Relaxed structures from a DFT study of randomly placed H atoms on N sites in Mo2N (I41/amd); 12.0 per 100 lattice sites, or 36% of the N sites

They can include metastable forms, forms that only their symmetry keeps from distorting, and reference structures, such as a clean host or a free molecule. Many lattices were held, and may come from another functional. Learned potentials proposed many of the starting structures, and made any amorphous part.

A periodic cell (23 H, 128 Mo and 41 N atoms), relaxed in PBEsol with the lattice free:
192
Lattice="-6.2393 -10.4119 -3.9897 10.4046 -6.249 -3.9939 2.0708 -6.2176 11.902" pbc="T T T"
Mo 2.08 -14.611 -6.075
Mo 4.16 -16.653 -5.957
H 4.101 -14.579 -6.001
Mo 4.155 -12.499 -5.949
Mo 6.224 -12.483 -4.204
Mo 6.214 -8.313 -4.172
Mo 2.122 -16.645 -4.078
H 2.078 -14.604 -4.081
Mo 2.094 -12.558 -4.146
Mo -2.073 -12.548 -4.08
Mo 0.011 -14.613 -3.959
Mo 4.157 -14.584 -3.984
N 6.239 -14.551 -3.97
N -2.118 -10.462 -3.968
N 2.07 -10.463 -3.967
Mo -0.004 -10.423 -4.03
Mo 4.168 -10.392 -4.006
Mo -4.212 -10.393 -3.914
N 6.239 -10.403 -3.942
Mo 8.315 -10.403 -3.892
Mo 4.161 -16.656 -2.166
Mo 0.014 -12.579 -2.202
Mo -4.158 -12.478 -2.128
N 6.246 -12.465 -2.074
Mo -4.207 -8.335 -2.078
N 2.068 -8.289 -2.061
Mo 4.161 -8.336 -2.128
N 6.239 -8.274 -2.052
N 2.06 -16.672 -2.014
N 6.269 -16.62 -2.033
Mo 2.1 -14.563 -2.042
N -2.057 -12.521 -1.983
N 2.081 -12.475 -2.042
Mo 4.16 -12.498 -2.001
Mo 8.323 -12.495 -2
N -2.107 -8.327 -2.033
Mo 0.007 -8.301 -1.96
Mo 8.314 -8.303 -1.997
H 2.161 -4.172 -1.955
Mo 4.173 -4.225 -2.034
H 6.25 -4.138 -1.967
Mo -2.078 -10.408 -1.859
Mo -2.08 -6.235 -1.885
Mo 2.091 -6.196 -1.898
Mo 6.227 -6.165 -1.868
Mo 6.233 -14.545 -1.843
Mo 2.111 -10.402 -1.847
Mo 6.266 -10.39 -1.819
Mo -4.16 -10.4 -0.153
Mo 4.108 -18.78 -0.133
N 4.08 -16.657 -0.059
Mo -0.005 -14.623 -0.111
Mo 4.136 -14.561 -0.074
N 0.034 -12.511 -0.089
Mo 0.007 -10.425 -0.076
Mo 4.163 -10.435 -0.122
Mo -0.019 -6.271 -0.098
Mo 0 -2.031 -0.087
N -4.2 -12.484 -0.014
H 4.195 -12.505 0.009
Mo 6.241 -12.483 0.02
Mo 8.33 -10.395 -0.049
H 0.006 -8.343 0.016
Mo 2.061 -8.322 0.042
N 4.17 -8.322 -0.025
H 8.3 -8.325 0.012
Mo 4.145 -6.249 -0.036
N 0.028 -4.151 0.03
Mo 2.08 -4.16 0.038
H 4.19 -4.202 -0.044
Mo 2.002 -16.628 0.071
Mo 6.212 -16.618 0.072
Mo -2.082 -12.464 0.116
Mo 2.134 -12.486 0.053
H 8.276 -12.449 0.055
Mo -2.042 -8.316 0.051
Mo 6.274 -8.307 0.054
Mo 10.343 -8.336 0.094
Mo 6.224 -18.726 1.764
Mo -2.081 -14.591 1.842
Mo -0.02 -16.65 1.949
Mo 2.131 -14.558 1.863
Mo 6.234 -14.553 1.865
H 4.185 -14.536 1.92
H 8.288 -14.481 1.939
Mo -2.032 -10.401 1.861
H 0.02 -10.371 1.922
Mo 2.062 -10.394 1.885
N 4.182 -10.384 1.95
Mo 6.259 -10.411 1.887
Mo 10.373 -10.399 1.906
Mo 2.115 -6.237 1.91
Mo 6.254 -6.21 1.923
Mo 2.066 -18.743 1.971
N 4.149 -18.716 1.953
Mo 4.143 -16.607 2.02
N 0.035 -14.54 1.972
Mo 4.154 -12.466 1.989
Mo 8.323 -12.453 2.044
Mo 0.005 -12.449 2.007
H 8.3 -10.415 1.993
Mo 0.005 -8.317 1.987
Mo 8.293 -8.329 2.002
N 0.035 -6.263 1.998
H 4.194 -6.229 1.964
Mo 4.152 -4.163 2.022
N -0.005 -2.053 2.005
Mo -4.191 -12.474 2.108
Mo 4.185 -8.281 2.066
Mo -0.08 -4.16 2.113
Mo -2.071 -12.475 3.832
Mo 2.067 -12.482 3.812
Mo 2.094 -8.318 3.8
Mo 2.094 -4.155 3.801
Mo 6.214 -20.807 3.879
N 6.175 -18.737 3.875
Mo 2.057 -16.645 3.923
Mo 6.25 -16.624 3.909
N -2.123 -14.561 3.929
N 2.072 -14.593 3.942
Mo 4.163 -14.573 3.93
Mo 8.318 -14.558 3.95
N 6.244 -14.525 3.926
Mo 6.26 -12.474 3.891
Mo 10.382 -12.478 3.901
N -2.087 -10.353 3.944
Mo 0.004 -10.416 3.929
H 6.303 -10.394 3.919
Mo -2.069 -8.302 3.939
Mo 6.273 -8.32 3.901
H 6.206 -6.257 3.92
H 2.086 -18.734 4.027
Mo -4.22 -14.562 4.011
N 2.132 -10.404 3.974
Mo 4.229 -10.39 4.035
Mo 8.312 -10.373 4.004
H 10.327 -10.414 3.951
N 2.047 -6.237 4.003
Mo 4.139 -6.23 3.998
Mo 4.092 -18.725 4.06
Mo -0.008 -14.544 4.082
Mo -0.075 -6.212 4.074
Mo 0.009 -12.487 5.824
Mo 4.236 -12.447 5.817
Mo 4.154 -8.304 5.766
N -2.081 -16.675 5.906
H 2.102 -16.706 5.899
Mo 0.044 -16.633 5.851
Mo 4.141 -16.644 5.854
H 6.196 -16.65 5.899
Mo 8.281 -16.634 5.86
N 2.145 -12.501 5.915
H 6.298 -12.464 5.891
N -2.085 -12.43 5.934
Mo 8.334 -12.427 5.86
H 10.393 -12.419 5.931
Mo -0.077 -8.322 5.852
N 2.03 -8.316 5.92
N 2.034 -4.151 5.902
Mo 2.066 -18.738 6.024
Mo 2.081 -14.606 6.016
Mo 6.231 -14.556 5.991
Mo -2.08 -14.549 6.034
Mo 10.403 -14.468 6.016
Mo 6.234 -10.403 5.96
Mo 10.399 -10.379 5.974
Mo -2.1 -10.331 6.029
N 6.22 -8.348 5.97
Mo 2.065 -10.391 6.085
Mo 2.054 -6.23 6.116
Mo 4.205 -14.575 7.729
Mo -0.004 -14.563 7.755
Mo 0.007 -10.38 7.819
Mo 4.154 -6.238 7.806
N -0.026 -12.483 7.919
N 4.16 -12.497 7.913
Mo 6.231 -12.468 7.914
N 8.347 -12.437 7.933
H 12.439 -12.446 7.907
Mo 4.143 -10.391 7.933
Mo 8.312 -10.387 7.906
N 0.005 -8.271 7.93
N 4.234 -8.322 7.882
Mo 10.403 -12.458 7.954
Mo 2.081 -12.42 8.021
Mo 2.102 -8.312 8.03
Mo -2.118 -12.469 8.053
Mo 6.327 -8.33 8.063
Mo 2.105 -10.383 9.841
N -0.002 -10.313 9.919
Mo 2.08 -6.225 9.874
Mo 4.162 -8.348 9.986

A periodic cell (23 H, 128 Mo and 41 N atoms), relaxed in PBEsol with the lattice free:
192
Lattice="-8.3248 4.175 -7.9593 8.3088 4.1799 -7.9394 -0.0128 -12.4833 -7.9225" pbc="T T T"
Mo -0.02 -4.135 -21.853
N -0.026 -2.048 -21.815
Mo -2.135 -4.136 -19.956
Mo 2.057 -4.095 -19.925
N 2.098 -6.219 -19.792
Mo 4.143 -6.181 -19.776
Mo -0.017 -6.235 -19.726
Mo 0.021 -2.039 -19.726
Mo 0.03 2.124 -19.741
Mo -4.198 -4.119 -18.036
Mo -0.025 -4.103 -18.013
Mo -0.018 0.032 -18.002
N -2.114 -4.18 -17.863
Mo 4.133 -4.14 -17.892
Mo 2.069 -2.052 -17.863
N -2.11 0.057 -17.902
Mo -0.048 4.205 -17.934
Mo -2.118 -6.278 -17.77
N 2.087 -4.146 -17.849
Mo -2.113 -2.055 -17.754
N 2.06 0.04 -17.83
Mo 2.07 -6.233 -17.702
Mo -0.073 2.131 -16.064
Mo -4.186 -6.223 -16.006
Mo 4.177 -6.17 -15.978
Mo -0.044 -2.045 -15.99
Mo -0.039 6.315 -15.984
Mo -0.045 -6.233 -15.866
N -4.221 -4.103 -15.938
N 0.012 -4.141 -15.921
H 4.189 -4.113 -15.899
Mo 4.104 -2.058 -15.917
Mo -4.183 -2.041 -15.906
N 0 0.055 -15.895
Mo -6.292 -8.32 -15.812
Mo 6.275 -8.303 -15.757
Mo 6.228 -4.153 -15.815
Mo -6.313 -4.125 -15.799
Mo -2.103 -4.133 -15.754
Mo 2.116 -4.135 -15.768
Mo -2.137 0.015 -15.807
H -4.191 0.051 -15.829
Mo -2.106 4.187 -15.849
N -0.044 4.225 -15.824
Mo 2.076 -8.329 -15.717
Mo 2.137 0.033 -15.742
Mo 2.074 4.216 -15.7
Mo 6.225 -2.071 -14.096
Mo -2.051 -6.232 -13.968
Mo 6.224 -6.203 -14.004
Mo -2.143 -2.065 -13.974
Mo 2.06 -2.06 -14.002
Mo -2.113 2.097 -13.951
N -0.024 2.086 -13.955
Mo -2.137 6.281 -14.005
Mo 2.086 6.272 -13.969
N 4.115 -6.255 -13.911
Mo -6.26 -6.247 -13.909
N -4.141 -6.249 -13.919
H -0.002 -6.224 -13.856
Mo 2.067 -6.228 -13.936
Mo 4.133 -4.142 -13.891
N -0.057 -2.093 -13.893
Mo -6.258 -2.023 -13.927
H -4.203 -2.006 -13.894
H -4.155 2.086 -13.949
Mo 2.068 2.098 -13.927
H 4.156 2.102 -13.856
N -0.023 6.25 -13.89
Mo -4.156 -8.367 -13.799
Mo 4.136 -8.337 -13.826
Mo -0.017 -8.248 -13.807
Mo -0.036 -4.181 -13.824
Mo -4.188 -4.129 -13.837
N 4.15 -2.035 -13.842
Mo -4.156 0.033 -13.843
Mo -0.029 0.017 -13.766
Mo 4.145 0.033 -13.84
Mo -0.002 4.164 -13.725
Mo -2.118 -4.149 -12.076
Mo 2.058 -8.271 -12.017
Mo 2.055 -4.224 -12.022
Mo -6.236 -4.135 -11.957
Mo 6.211 -4.122 -12.031
N 6.274 -2.017 -11.979
Mo -6.231 -0.017 -11.985
Mo -2.111 0.041 -11.992
Mo 6.228 0.037 -11.952
Mo 2.063 0.053 -12.008
Mo 2.098 4.142 -12.005
Mo -2.12 4.184 -11.959
H -2.114 -10.38 -11.897
N 2.007 -10.365 -11.859
Mo 4.125 -10.359 -11.9
Mo -2.084 -8.298 -11.903
H -6.246 -6.202 -11.927
N -2.109 -6.24 -11.886
Mo -0.026 -6.22 -11.87
H 2.03 -6.233 -11.933
N 6.226 -6.215 -11.912
H -6.231 -2.071 -11.945
Mo -4.18 -2.084 -11.884
N 2.088 -2.086 -11.875
N -2.124 -2.049 -11.876
Mo 4.16 2.046 -11.854
N -6.273 2.081 -11.905
Mo -4.193 2.082 -11.91
H -2.122 2.105 -11.939
Mo -0.029 2.083 -11.871
H 2.121 2.085 -11.94
H 6.188 2.102 -11.924
N -2.101 6.235 -11.924
Mo -0.086 -10.371 -11.806
Mo -4.208 -6.238 -11.834
Mo 4.103 -6.21 -11.83
Mo -0.006 -2.052 -11.794
Mo 4.163 -2.035 -11.734
Mo -4.182 0.024 -10.106
Mo -0.015 0.051 -10.064
Mo -0.054 4.151 -10.065
Mo 4.143 4.182 -10.122
Mo -0.023 -8.31 -9.953
N -2.1 -4.199 -9.959
H -2.093 4.139 -9.973
N -6.208 4.173 -9.991
Mo -4.109 4.156 -10.046
Mo -2.078 -10.4 -9.873
H -2.094 -8.337 -9.864
N 2.024 -8.327 -9.926
Mo 2.068 -6.235 -9.941
Mo -4.183 -4.168 -9.923
N 2.067 -4.155 -9.946
Mo 4.143 -4.153 -9.909
Mo -0.011 -4.14 -9.92
Mo -6.26 -2.057 -9.94
Mo 6.199 -2.034 -9.866
N -6.275 0.02 -9.872
N -2.114 0.018 -9.889
N 2.091 0.019 -9.912
Mo 4.136 0.057 -9.948
H 6.206 0.063 -9.916
Mo -2.126 2.085 -9.902
Mo 2.048 2.101 -9.934
Mo 6.224 2.113 -9.89
N 2.039 4.173 -9.901
N 6.216 4.183 -9.922
Mo -2.109 -6.282 -9.787
Mo -2.083 -2.09 -9.774
Mo 2.107 -2.074 -9.769
Mo -6.28 2.098 -9.785
Mo 2.042 -10.407 -9.744
Mo -0.035 2.08 -8.085
Mo -0.017 -10.387 -7.98
H -0.051 -8.317 -7.953
Mo 0.001 -6.25 -8.006
Mo 0.003 -2.121 -8.046
Mo 4.177 -2.07 -7.985
N -4.155 -0.027 -7.981
Mo 4.173 2.098 -7.982
N -4.197 4.168 -7.966
Mo -2.081 4.157 -7.985
N 0.009 4.157 -7.974
N 4.206 4.187 -8.004
H -0.009 -12.449 -7.948
H -4.142 -4.153 -7.908
H 0.012 -4.203 -7.93
Mo 2.089 -4.18 -7.876
Mo -2.089 -4.129 -7.88
Mo -4.163 -2.09 -7.946
N 0.05 -0.029 -7.948
H 4.182 0.015 -7.907
Mo -4.17 2.094 -7.933
Mo -2.083 0.011 -7.773
Mo 2.143 0.021 -7.809
Mo 2.118 -2.08 -6.053
Mo -2.076 -2.09 -6.003
N 0.005 -2.061 -5.956
H 4.161 2.03 -5.989
Mo -2.094 2.119 -5.984
N -0.013 2.144 -5.976
Mo 2.104 2.086 -6.031
Mo 0.039 -8.313 -5.935
N 0.01 -6.224 -5.937
Mo -0.001 -4.145 -5.942
Mo -4.144 -0.001 -5.896
Mo 4.194 -0.012 -5.892
H -4.137 2.063 -5.923
Mo -0.028 0.021 -5.835
Mo 2.086 0.014 -4.15
Mo -2.08 0.006 -4.048
Mo -0.06 -2.095 -3.869
Mo 0 -0.007 -2.019

A periodic cell (23 H, 128 Mo and 41 N atoms), relaxed in PBEsol with the lattice free:
192
Lattice="-8.3194 8.3163 0.0224 2.094 2.0625 -11.929 -10.3947 -10.4011 -3.9788" pbc="T T T"
Mo -10.369 -6.257 -13.951
Mo -6.22 -2.112 -13.997
Mo -10.396 2.036 -13.963
Mo -14.495 2.073 -14.007
Mo -8.329 -8.329 -13.921
N -8.298 -6.242 -13.915
Mo -12.435 -4.148 -13.864
N -4.1 -2.151 -13.887
Mo -14.547 -2.135 -13.9
N -12.462 -2.073 -13.909
Mo -10.384 -2.099 -13.888
N -8.315 -2.045 -13.94
H -12.427 2.056 -13.894
H -8.37 2.105 -13.891
Mo -12.467 4.118 -13.869
Mo -8.352 -4.157 -13.762
Mo -12.458 0.027 -13.797
Mo -8.329 0.052 -13.793
Mo -6.223 -4.184 -12.086
Mo -6.229 -0.012 -12.08
Mo -2.042 -0.031 -12.083
N -6.26 -6.289 -11.954
Mo -10.41 -4.169 -11.974
Mo -10.413 -0.015 -11.967
H -10.42 2.032 -11.987
Mo -10.381 4.065 -12.037
Mo -6.241 4.203 -12.004
Mo -6.213 8.291 -11.969
H -10.407 -6.214 -11.913
H -14.538 -2.082 -11.885
H -10.436 -2.109 -11.882
N -6.27 -2.101 -11.887
Mo -14.561 -0.023 -11.95
Mo -12.485 2.077 -11.884
Mo -8.299 2.065 -11.874
N -6.237 2.108 -11.89
N -2.027 2.077 -11.936
Mo 0.061 2.079 -11.855
Mo -2.054 4.144 -11.935
N -10.371 6.169 -11.863
Mo -8.311 6.222 -11.885
H -6.223 6.241 -11.932
Mo -4.125 6.218 -11.852
H -2.077 6.2 -11.885
H -6.22 10.349 -11.907
Mo -8.375 -6.219 -11.834
Mo -12.47 -2.096 -11.838
Mo -8.371 -2.115 -11.836
Mo -4.156 -2.081 -11.802
Mo -4.134 2.101 -11.761
Mo -8.337 -0.002 -10.09
Mo -8.302 4.124 -10.091
Mo -12.452 -4.181 -9.964
Mo -8.335 -4.17 -9.986
N -6.274 -4.218 -9.982
Mo -16.581 -0.023 -10.015
H -14.549 -0.028 -9.963
Mo -12.522 -0.011 -10.04
N -6.256 -0.036 -9.97
N -2.058 0.031 -9.976
Mo -4.101 4.172 -9.995
N -10.34 -8.302 -9.912
Mo -10.38 -6.23 -9.893
H -10.404 -4.175 -9.925
N -14.525 -4.138 -9.927
Mo -14.53 -2.097 -9.874
Mo -10.403 -2.116 -9.881
N -10.448 -0.056 -9.89
Mo -4.152 -0.004 -9.93
Mo -10.394 2.067 -9.947
Mo -12.466 4.127 -9.912
N -10.382 4.156 -9.941
N -6.185 4.154 -9.91
H -2.031 4.191 -9.908
Mo -6.238 6.231 -9.921
Mo -8.297 8.295 -9.912
N -6.227 8.308 -9.912
Mo -6.211 -2.112 -9.765
Mo -2.118 -2.083 -9.782
Mo -14.57 2.021 -9.839
Mo -6.205 2.062 -9.796
Mo -2.049 2.103 -9.834
Mo -16.631 -2.096 -8.097
Mo -8.315 2.059 -8.07
Mo -8.336 -6.251 -7.98
Mo -12.441 -6.186 -8.04
H -8.342 -4.203 -7.958
H -4.195 -4.165 -7.954
H -12.417 -4.14 -7.955
Mo -12.45 -2.089 -7.987
Mo -8.334 -2.148 -8.026
Mo -4.161 -2.092 -7.993
N -8.282 -0.065 -7.981
Mo -14.55 -0.016 -7.956
N -12.463 -0.012 -7.95
Mo -4.128 2.044 -8.046
Mo -12.47 2.105 -8.034
Mo 0.035 2.101 -8.014
N -8.342 4.174 -7.992
Mo -8.286 6.239 -7.965
Mo -4.146 6.28 -8.032
N -8.319 -8.309 -7.949
Mo -10.38 -4.177 -7.887
Mo -6.249 -4.207 -7.903
Mo -6.181 -0.011 -7.878
H -4.11 -0.023 -7.935
Mo -2.041 -0.01 -7.898
H 0.019 0.015 -7.933
N -4.114 4.171 -7.892
Mo -2.053 4.18 -7.898
Mo -6.225 8.3 -7.863
Mo -10.391 -8.325 -7.794
Mo -14.49 -4.16 -7.847
Mo -10.392 0.001 -7.782
Mo -10.438 4.135 -7.847
Mo -6.232 4.188 -7.817
Mo -6.227 -2.124 -6.129
Mo -10.412 2.06 -6.1
Mo -2.052 2.053 -6.111
Mo -10.35 6.24 -6.062
Mo -10.354 -6.231 -6.024
H -8.287 -6.235 -5.961
Mo -6.242 -6.249 -5.986
Mo -14.499 -2.091 -6.049
H -12.461 -2.113 -5.993
Mo -10.431 -2.11 -6.049
N -16.585 -2.041 -5.985
Mo -4.157 -0.006 -5.956
N -12.516 2.017 -5.956
N -8.332 2.11 -5.984
N -4.13 2.083 -5.962
Mo -12.485 4.13 -5.958
Mo -6.245 6.241 -6.01
H -8.304 6.262 -5.993
Mo -8.293 -8.27 -5.86
N -12.437 -6.226 -5.946
Mo -12.485 -4.179 -5.927
Mo -8.301 -4.173 -5.901
N -8.325 -2.123 -5.922
N -4.122 -2.106 -5.907
Mo -12.504 -0.07 -5.864
Mo -8.291 -0.01 -5.869
Mo 0.014 0.013 -5.936
Mo -6.232 2.065 -5.94
Mo -8.297 4.193 -5.897
Mo -4.168 4.156 -5.797
Mo -10.383 -8.363 -4.079
Mo -14.539 -4.215 -4.075
Mo -10.383 -4.182 -4.123
Mo -6.258 -4.213 -4.051
Mo -2.021 0.005 -4.128
Mo -6.226 4.118 -4.074
N -14.586 -2.109 -3.959
Mo -12.485 -2.061 -3.979
N -10.409 -2.109 -3.952
N -6.226 -2.11 -4.005
N -2.065 -2.07 -3.988
Mo -14.566 -0.024 -3.98
Mo -10.388 -0.018 -3.96
Mo -6.222 0.015 -4.028
H -14.569 2.041 -3.96
N -10.414 2.076 -3.998
H -6.252 2.065 -3.959
N -2.099 2.128 -3.995
Mo -8.307 6.234 -4.002
Mo -12.538 -6.262 -3.871
N -10.417 -6.282 -3.933
Mo -8.337 -6.235 -3.915
Mo -16.67 -2.091 -3.89
Mo -12.515 2.05 -3.858
Mo -8.308 2.079 -3.897
Mo -4.202 2.075 -3.88
Mo -10.371 4.165 -3.923
N -6.197 6.207 -3.911
Mo -8.328 -2.07 -3.821
Mo -4.143 -2.102 -3.793
Mo -8.355 0.012 -2.055
Mo -4.152 -0.016 -2.109
N -2.061 -0.038 -2.027
Mo 0.021 0.033 -1.989
Mo -6.239 2.094 -1.985
Mo -12.443 4.138 -2.036
Mo -8.314 4.144 -1.998
Mo -4.154 4.147 -1.976
N -6.258 4.184 -1.985
Mo -6.232 -2.085 -1.913
N -6.274 0.012 -1.927
Mo -10.394 2.071 -1.924
Mo -2.06 2.07 -1.879
H -10.358 4.112 -1.937
Mo -10.38 6.178 -1.867
Mo -6.238 6.246 -1.797
